Relaxed surfaces of ZnLi2Mn3O8 (P213)

Miller indices refer to the conventional cell with roughly a = 8.2 Å. A slab's termination, or an adsorbate's site, needn't be the most stable one. Unless it was free, the lattice is the bulk crystal's, which may come from another functional.

A (100) slab (16 Li, 24 Mn, 64 O and 8 Zn atoms, net moment 72 μB), relaxed in r2SCAN:
112
Lattice="8.1468 0 0 0 8.1468 0 0 0 30.5107" pbc="T T F"
Li 5.372 6.545 7.594
O 5.217 1.168 8.047
O 4.971 4.806 8.028
O 1.307 5.175 7.953
O 3.314 6.848 7.971
Li 1.213 7.107 8.134
O 6.933 2.909 8.159
Mn 3.052 5.096 8.247
O 0.743 1.02 8.314
Mn 7.073 1.052 8.328
Mn 5.074 3.03 8.303
O 3.182 3.119 8.272
O 7.004 7.33 8.317
Zn 0.066 4.155 8.935
Zn 4.018 0.043 9.128
O 3.084 4.921 10.036
O 7.192 0.933 10.127
Mn 0.995 1.005 10.141
O 4.9 3.01 10.083
O 2.843 1.139 10.17
O 1.102 2.974 10.239
Mn 3.026 3.047 10.15
Li 5.109 5.08 10.197
Mn 7.138 7.107 10.153
O 0.859 7.32 10.179
O 7.17 5.268 10.265
O 5.224 7.144 10.358
Li 2.058 6.142 11.154
Li 6.088 2.056 11.28
O 2.91 3.052 12.021
O 0.98 1.212 12.069
O 7.053 7.028 12.097
Li 3.046 0.999 12.217
Mn 0.999 3.072 12.2
O 7.282 3.251 12.177
Mn 7.168 5.075 12.201
O 5.302 5.209 12.214
Mn 5.092 7.128 12.22
O 0.94 4.997 12.28
O 5.122 0.845 12.411
O 3.265 7.083 12.358
Zn 4.112 4.025 13.183
Zn 0.035 0.016 13.256
O 1.04 3.198 14.031
O 7.337 5.117 14.07
Mn 5.078 0.967 14.241
Li 7.129 3.045 14.24
Mn 1.018 5.062 14.203
O 1.225 6.979 14.214
Mn 3.09 7.109 14.223
O 5.013 7.191 14.153
O 3.212 0.791 14.272
O 2.973 5.157 14.319
O 6.995 0.978 14.442
O 5.069 2.832 14.37
Li 2.005 1.994 15.226
Li 6.141 6.067 15.285
O 1.152 5.051 16.068
O 3.078 6.905 16.14
O 5.174 1.083 16.192
O 4.935 4.864 16.238
Mn 7.129 0.988 16.308
O 6.921 2.905 16.296
Mn 5.056 3.036 16.288
Mn 3.069 5.04 16.27
Li 1.018 7.118 16.271
O 0.81 1.043 16.441
O 3.133 3.118 16.358
O 7.107 7.271 16.479
Zn 8.111 4.089 17.254
Zn 4.035 8.098 17.328
O 3.025 4.918 18.099
O 7.207 0.924 18.231
O 4.882 3.009 18.153
Mn 0.978 1.002 18.309
O 2.845 1.136 18.297
Mn 3.055 3.054 18.29
Li 5.101 5.073 18.294
Mn 7.147 7.145 18.311
O 0.865 7.325 18.334
O 1.094 2.955 18.413
O 7.167 5.285 18.441
O 5.236 7.125 18.489
Li 2.058 6.129 19.231
Li 6.088 2.068 19.357
O 0.977 1.194 20.246
O 2.923 3.071 20.153
Li 3.038 1.007 20.313
O 7.288 3.247 20.332
O 5.303 5.212 20.341
O 7.044 7.047 20.272
Mn 1.008 3.034 20.357
O 0.955 5.006 20.384
Mn 7.151 5.079 20.37
O 3.246 7.083 20.427
Mn 5.12 7.121 20.36
O 5.063 0.848 20.474
Zn 4.129 4.116 21.383
Zn 8.081 0.082 21.576
O 1.143 3.257 22.194
Mn 1.073 5.126 22.183
O 7.403 5.093 22.197
Mn 3.073 7.104 22.208
O 4.965 7.193 22.238
Mn 5.095 1.023 22.263
Li 6.933 3.034 22.377
O 1.214 6.982 22.352
O 3.175 0.733 22.483
O 4.832 2.774 22.539
O 2.929 5.241 22.463
O 6.84 1.101 22.558
Li 2.775 2.472 22.917

A (100) slab (16 Li, 24 Mn, 64 O and 8 Zn atoms, net moment 72 μB), relaxed in r2SCAN with the first 51 atoms held:
112
Lattice="8.1468 0 0 0 8.1468 0 0 0 29.7919" pbc="T T F"
O 0.995 1.224 12.128
O 2.92 3.078 12.058
O 7.284 3.265 12.232
O 7.047 7.047 12.182
Li 3.055 1.018 12.263
Mn 1.003 3.088 12.261
O 0.938 5.011 12.344
Mn 7.161 5.094 12.278
O 5.297 5.227 12.286
Mn 5.094 7.144 12.296
O 3.265 7.097 12.419
O 5.123 0.862 12.473
Zn 4.111 4.035 13.243
Zn 0.038 0.038 13.319
O 1.049 3.211 14.09
O 7.338 5.123 14.144
O 5.011 7.209 14.219
O 3.211 0.809 14.331
Mn 5.076 0.986 14.302
Li 7.129 3.055 14.299
Mn 1.02 5.076 14.267
O 1.224 6.993 14.277
Mn 3.088 7.126 14.285
O 5.069 2.85 14.435
O 2.974 5.173 14.381
O 6.993 0.995 14.505
Li 2.005 2.005 15.287
Li 6.141 6.079 15.35
O 1.153 5.069 16.131
O 3.078 6.923 16.201
O 5.173 1.1 16.255
O 4.936 4.882 16.306
Mn 3.07 5.059 16.334
Li 1.018 7.129 16.337
Mn 7.126 1.003 16.369
O 6.923 2.92 16.359
O 3.136 3.136 16.417
Mn 5.059 3.053 16.352
O 0.809 1.049 16.492
O 7.097 7.284 16.546
Zn 8.109 4.111 17.317
Zn 4.035 8.109 17.393
O 4.882 3.024 18.217
O 3.024 4.936 18.164
O 7.209 0.938 18.292
Mn 3.053 3.07 18.34
Mn 0.986 1.02 18.358
O 2.85 1.153 18.35
Li 5.091 5.091 18.373
Mn 7.144 7.161 18.375
O 0.862 7.338 18.404
Li 1.493 2.71 7.642
Li 5.425 6.535 7.698
O 1.303 4.923 7.93
O 5.185 1.17 8.031
O 6.941 2.956 8.123
O 4.953 4.815 8.085
O 3.234 6.83 8.051
Mn 7.082 1.031 8.191
Li 1.147 7.044 8.216
O 0.812 1.063 8.32
Mn 5.115 3.009 8.345
O 3.197 3.086 8.297
Mn 3.067 5.076 8.303
O 7.045 7.288 8.366
Zn 8.093 4.24 9.107
Zn 4.017 0.049 9.177
O 4.916 3.011 10.125
O 3.074 4.915 10.081
Mn 0.962 1.009 10.197
O 2.853 1.153 10.225
Mn 3.04 3.033 10.217
Mn 7.131 7.183 10.217
O 0.866 7.321 10.215
O 7.236 0.915 10.276
O 1.105 2.986 10.281
Li 5.104 5.1 10.275
O 7.126 5.299 10.361
O 5.215 7.176 10.419
Li 2.062 6.16 11.22
Li 6.127 2.028 11.327
O 1.099 2.966 18.457
O 7.159 5.3 18.505
O 5.234 7.138 18.552
Li 2.075 6.163 19.31
Li 6.105 2.115 19.392
O 2.924 3.077 20.205
O 0.973 1.211 20.319
O 7.047 7.058 20.332
Li 3.031 1.055 20.375
Mn 1.011 3.062 20.422
O 7.295 3.264 20.389
O 0.959 5.039 20.441
Mn 7.146 5.092 20.435
O 5.289 5.215 20.413
Mn 5.128 7.108 20.43
O 5.108 0.875 20.533
O 3.257 7.157 20.525
Zn 4.052 4.086 21.475
Zn 8.127 0.039 21.615
O 1.081 3.304 22.222
Mn 1.089 5.148 22.246
Mn 5.154 1.114 22.27
O 7.417 5.146 22.254
Mn 3.153 7.116 22.317
O 5.019 7.15 22.273
O 5.119 2.809 22.393
Li 7.103 3.073 22.442
O 1.281 7.031 22.45
O 2.951 5.272 22.513
O 3.449 0.74 22.696
O 6.795 0.928 22.704

A (110) slab (16 Li, 24 Mn, 64 O and 8 Zn atoms, net moment 72 μB), relaxed in r2SCAN with the first 44 atoms held:
112
Lattice="8.1468 0 0 0 11.5212 0 0 0 25.6895" pbc="T T F"
O 4.936 7.074 11.419
O 1.153 7.33 11.428
O 4.882 4.409 11.457
O 1.224 10.002 11.478
Zn 0.038 0 11.643
O 5.123 1.182 11.627
Li 3.055 1.44 11.589
O 0.995 1.681 11.639
Li 6.079 2.88 11.634
O 1.1 4.205 11.589
Mn 3.053 4.354 11.577
Zn 8.109 5.814 11.589
Mn 3.07 7.179 11.565
Li 6.141 8.597 11.589
Mn 3.088 10.09 11.577
O 5.011 10.195 11.589
O 3.024 5.798 12.771
O 3.078 8.591 12.789
O 2.92 3.042 12.901
O 3.211 11.351 12.903
Li 5.091 5.761 13.029
Li 1.018 8.641 13.03
Mn 5.076 11.497 13.008
Mn 1.003 2.905 13.051
O 7.284 3.05 13.156
O 6.993 11.36 13.159
O 7.151 5.81 13.27
O 7.097 8.603 13.288
Li 2.005 0 14.425
O 5.069 1.199 14.42
O 1.049 1.699 14.432
Zn 4.111 2.88 14.416
Li 7.129 1.441 14.47
O 0.938 4.206 14.47
Mn 7.161 4.311 14.482
Li 2.068 5.805 14.47
Mn 7.144 7.222 14.494
Zn 4.035 8.587 14.47
Mn 7.126 10.047 14.482
O 5.173 10.196 14.47
O 5.297 4.4 14.581
O 5.227 7.072 14.631
O 0.862 7.327 14.64
O 0.809 9.993 14.602
O 4.062 5.246 6.31
O 2.837 8.885 7.07
Mn 5.227 5.843 7.23
O 6.988 5.548 7.319
O 7.413 8.849 7.342
Li 5.334 11.441 7.346
Li 0.819 2.914 7.383
Mn 1.145 8.71 7.405
O 7.2 0.046 7.507
O 7.092 2.83 7.514
O 5.024 6.998 8.631
Zn 4.031 8.681 8.556
Mn 7.162 1.426 8.681
Mn 7.114 4.294 8.674
O 5.178 4.432 8.735
Li 7.186 7.243 8.658
O 1.071 7.433 8.7
Mn 7.192 10.068 8.667
O 5.213 1.24 8.779
O 0.893 1.598 8.827
O 0.822 4.219 8.796
Li 1.882 5.768 8.822
O 0.964 10.021 8.776
O 5.3 10.148 8.77
Li 1.903 0.062 9.036
Zn 4.338 2.822 9.176
O 7.204 2.88 10.023
O 6.933 5.681 10.032
O 7.344 8.759 10.041
O 7.051 11.517 10.028
Mn 0.955 2.896 10.154
O 2.83 2.98 10.236
O 3.141 5.755 10.248
Mn 5.071 5.772 10.158
Mn 1.013 8.653 10.152
O 3.285 11.396 10.23
Mn 5.119 11.469 10.193
O 2.978 8.644 10.257
O 7.335 3.008 15.83
O 7.05 5.759 15.803
O 7.207 8.646 15.807
O 6.92 11.418 15.824
Mn 1.006 2.894 15.921
O 3.138 0.025 15.996
O 2.971 2.855 15.996
Mn 1.004 8.629 16.001
O 2.879 8.772 16.008
Mn 5.068 11.519 15.955
O 3.224 5.638 16.054
Mn 5.065 5.817 16.077
Zn 0.225 0.019 16.991
Zn 0.417 5.836 16.973
O 4.954 1.336 17.145
Li 3.057 7.221 17.14
O 1.164 1.595 17.206
Li 6.026 2.88 17.226
O 1.272 4.209 17.234
Mn 3.185 4.164 17.243
Li 5.932 8.624 17.231
Mn 3.01 10.246 17.239
O 4.841 10.163 17.174
O 4.96 4.415 17.288
O 5 7.041 17.277
O 1.173 9.981 17.334
Mn 3.105 1.444 17.441
O 1.133 7.454 17.376
O 2.958 0.011 18.49
O 3.224 2.864 18.497
